Relaxed crystal structures

Ti2SnO6 (C2/m), relaxed in r2SCAN:
{"group": "C2/m", "cell": {"a": 9.8, "b": 3.583, "c": 6.555, "beta": 116.03}, "sites": [["Sn", "2a", 0, 0, 0], ["Ti", "4i", 0.1767, 0, 0.6235], ["O", "4i", 0.0159, 0, 0.7035], ["O", "4i", 0.2906, 0, 0.4137], ["O", "4i", 0.356, 0, 0.9005]]}
